Relaxed structures: Hf(0001) on LiF(110) (rock salt structure)

The metal film is strained to fit the substrate, and the learned potential PET-MAD placed it. DFT then relaxed the substrate's upper half and the film's two nearest planes, with the rest of the film rigid.

The interface (42 F, 36 Hf and 42 Li atoms), relaxed in r2SCAN+rVV10:
120
Lattice="2.8095 7.9465 0 -8.4285 3.9732 0 0 0 28.2811" pbc="T T F"
F -2.813 1.988 5.5
F -0.003 1.988 5.5
F -5.622 5.961 5.5
F -2.813 5.961 5.5
F -0.003 5.961 5.5
F -5.622 9.934 5.5
F -2.813 9.934 5.5
Li -5.62 3.967 5.62
Li -2.81 3.967 5.62
Li -0.001 3.967 5.62
Li -5.62 7.94 5.62
Li -2.81 7.94 5.62
Li -0.001 7.94 5.62
Li -5.62 11.913 5.62
Li -1.409 1.984 6.802
Li -7.028 5.957 6.802
Li -4.218 5.957 6.802
Li -1.409 5.957 6.802
Li 1.401 5.958 6.802
Li -4.218 9.931 6.802
Li -1.409 9.931 6.802
F -7.026 3.974 6.854
F -4.217 3.974 6.854
F -1.407 3.974 6.854
F 1.402 3.974 6.854
F -4.217 7.948 6.854
F -1.407 7.948 6.854
F 1.402 7.948 6.854
Li 0 0 8.313
F -2.809 1.987 8.313
F 0 1.987 8.313
Li -5.619 3.973 8.313
Li -2.809 3.973 8.313
Li 0 3.973 8.313
F -5.619 5.96 8.313
F -2.809 5.96 8.313
F 0 5.96 8.313
Li -5.619 7.946 8.313
Li -2.809 7.947 8.313
Li 0 7.946 8.313
F -5.619 9.933 8.313
F -2.809 9.933 8.313
F -4.216 3.985 9.642
F 1.401 7.947 9.646
Li -4.209 1.993 9.671
Li -1.41 1.991 9.672
F -7.029 3.981 9.724
F -1.412 3.988 9.73
F 1.403 3.975 9.738
Li -7.021 5.986 9.662
Li -4.212 5.975 9.683
Li -1.405 5.965 9.663
Li 1.402 5.956 9.68
F -1.406 7.943 9.726
F -4.222 7.956 9.743
Li -4.22 9.92 9.66
Li -0.056 0.027 11.085
F -2.811 1.993 11.102
F -0.017 2.012 11.102
Li -5.578 3.971 11.068
Li -2.821 3.968 11.124
F 0.014 5.939 11.123
F -5.6 5.977 11.121
F -2.845 6.012 11.141
Li 0.007 7.97 11.115
F -5.645 9.942 11.121
F -2.813 9.934 11.086
Li 0.006 3.97 11.201
Li -5.619 7.964 11.238
Li -2.838 7.98 11.199
F -4.23 3.92 12.291
Li -7.022 5.862 12.331
Li -1.404 6.001 12.334
F 1.398 7.989 12.312
Li -4.208 10.107 12.329
Li -1.437 1.915 12.46
Li -4.2 2.056 12.451
Li -4.233 5.741 12.495
Li 1.401 6.141 12.481
F -7.045 4.01 12.565
F -1.436 4.127 12.6
F -1.406 7.878 12.589
F -7.038 7.706 12.651
F -4.216 8.291 12.704
Hf -6.995 4.046 14.832
Hf -1.515 4.359 14.813
Hf -1.259 7.674 14.818
Hf -6.991 7.28 14.867
Hf -4.197 8.739 14.896
Hf -1.43 1.375 15.394
Hf -4.247 2.688 15.373
Hf 1.377 6.237 15.436
Hf -4.33 5.738 15.452
Hf -2.363 6.108 17.543
Hf 0.462 1.678 17.557
Hf -2.448 3.096 17.614
Hf 0.211 4.637 17.574
Hf -5.388 7.518 17.578
Hf 0.208 7.872 17.636
Hf -2.599 9.022 17.567
Hf -5.196 10.563 17.568
Hf -5.376 4.223 17.662
Hf -1.458 1.363 20.179
Hf -4.268 2.688 20.179
Hf -7.077 4.012 20.179
Hf -1.458 4.453 20.179
Hf -4.268 5.778 20.179
Hf 1.351 6.219 20.179
Hf -7.077 7.102 20.179
Hf -1.458 7.544 20.179
Hf -4.268 8.868 20.179
Hf 0.415 1.51 22.693
Hf -2.395 2.835 22.693
Hf -5.204 4.159 22.693
Hf 0.415 4.601 22.693
Hf -2.395 5.925 22.693
Hf -5.204 7.249 22.693
Hf 0.415 7.691 22.693
Hf -2.395 9.015 22.693
Hf -5.204 10.34 22.693

The substrate's slab alone (42 F and 42 Li atoms), relaxed in r2SCAN+rVV10:
84
Lattice="2.8095 7.9465 0 -8.4285 3.9732 0 0 0 28.2811" pbc="T T F"
F -2.813 1.988 5.5
F -0.003 1.988 5.5
F -5.622 5.961 5.5
F -2.813 5.961 5.5
F -0.003 5.961 5.5
F -5.622 9.934 5.5
F -2.813 9.934 5.5
Li -5.62 3.967 5.62
Li -2.81 3.967 5.62
Li -0.001 3.967 5.62
Li -5.62 7.94 5.62
Li -2.81 7.94 5.62
Li -0.001 7.94 5.62
Li -5.62 11.913 5.62
Li -1.409 1.984 6.802
Li -7.028 5.957 6.802
Li -4.218 5.957 6.802
Li -1.409 5.957 6.802
Li 1.401 5.958 6.802
Li -4.218 9.931 6.802
Li -1.409 9.931 6.802
F -7.026 3.974 6.854
F -4.217 3.974 6.854
F -1.407 3.974 6.854
F 1.402 3.974 6.854
F -4.217 7.948 6.854
F -1.407 7.948 6.854
F 1.402 7.948 6.854
Li 0 0 8.313
F -2.809 1.987 8.313
F 0 1.987 8.313
Li -5.619 3.973 8.313
Li -2.809 3.973 8.313
Li 0 3.973 8.313
F -5.619 5.96 8.313
F -2.809 5.96 8.313
F 0 5.96 8.313
Li -5.619 7.946 8.313
Li -2.809 7.947 8.313
Li 0 7.946 8.313
F -5.619 9.933 8.313
F -2.809 9.933 8.313
Li -4.216 1.987 9.657
Li -1.407 1.987 9.657
F -7.025 3.973 9.681
F -4.216 3.973 9.681
F -1.407 3.973 9.681
F 1.403 3.973 9.681
Li -7.026 5.96 9.657
Li -4.216 5.96 9.657
Li -1.407 5.96 9.657
Li 1.403 5.96 9.657
F -4.216 7.947 9.681
F -1.407 7.947 9.681
F 1.403 7.947 9.681
Li -4.216 9.933 9.657
F -2.812 1.986 11.12
F -0.003 1.986 11.12
F -5.622 5.96 11.12
F -2.812 5.96 11.12
F -0.003 5.96 11.12
F -5.622 9.933 11.12
F -2.812 9.933 11.12
Li -5.622 3.973 11.184
Li -2.812 3.973 11.184
Li -0.003 3.973 11.184
Li -5.622 7.946 11.184
Li -2.812 7.946 11.184
Li -0.003 7.946 11.184
Li 2.807 7.946 11.184
Li -1.408 1.986 12.353
Li -7.027 5.959 12.353
Li -4.217 5.959 12.353
Li -1.408 5.959 12.353
Li 1.402 5.959 12.353
Li -4.218 9.933 12.353
Li -1.408 9.932 12.353
F -7.027 3.973 12.469
F -4.218 3.973 12.469
F -1.408 3.973 12.469
F 1.401 3.973 12.469
F -4.218 7.946 12.469
F -1.408 7.946 12.469
F 1.401 7.946 12.469

The strained film alone (36 Hf atoms), relaxed in r2SCAN+rVV10:
36
Lattice="2.8095 7.9465 0 -8.4285 3.9732 0 0 0 28.2811" pbc="T T F"
Hf -0.842 1.438 14.785
Hf -3.651 2.763 14.785
Hf -6.461 4.087 14.785
Hf -0.842 4.529 14.785
Hf -3.651 5.853 14.785
Hf 1.968 6.294 14.785
Hf -6.461 7.177 14.785
Hf -0.842 7.619 14.785
Hf -3.651 8.943 14.785
Hf -1.849 3.013 17.148
Hf -4.658 4.337 17.148
Hf 0.961 4.778 17.148
Hf -7.468 5.661 17.148
Hf -1.849 6.103 17.148
Hf -4.658 7.427 17.148
Hf 0.961 7.869 17.148
Hf -1.849 9.193 17.148
Hf -4.658 10.518 17.148
Hf -0.783 1.373 19.772
Hf -3.592 2.698 19.772
Hf -6.402 4.022 19.772
Hf -0.783 4.464 19.772
Hf -3.592 5.788 19.772
Hf 2.027 6.229 19.772
Hf -6.402 7.112 19.772
Hf -0.783 7.554 19.772
Hf -3.592 8.878 19.772
Hf -1.719 2.845 22.285
Hf -4.529 4.169 22.285
Hf 1.09 4.611 22.285
Hf -7.338 5.494 22.285
Hf -1.719 5.935 22.285
Hf -4.529 7.259 22.285
Hf 1.09 7.701 22.285
Hf -1.719 9.025 22.285
Hf -4.529 10.35 22.285
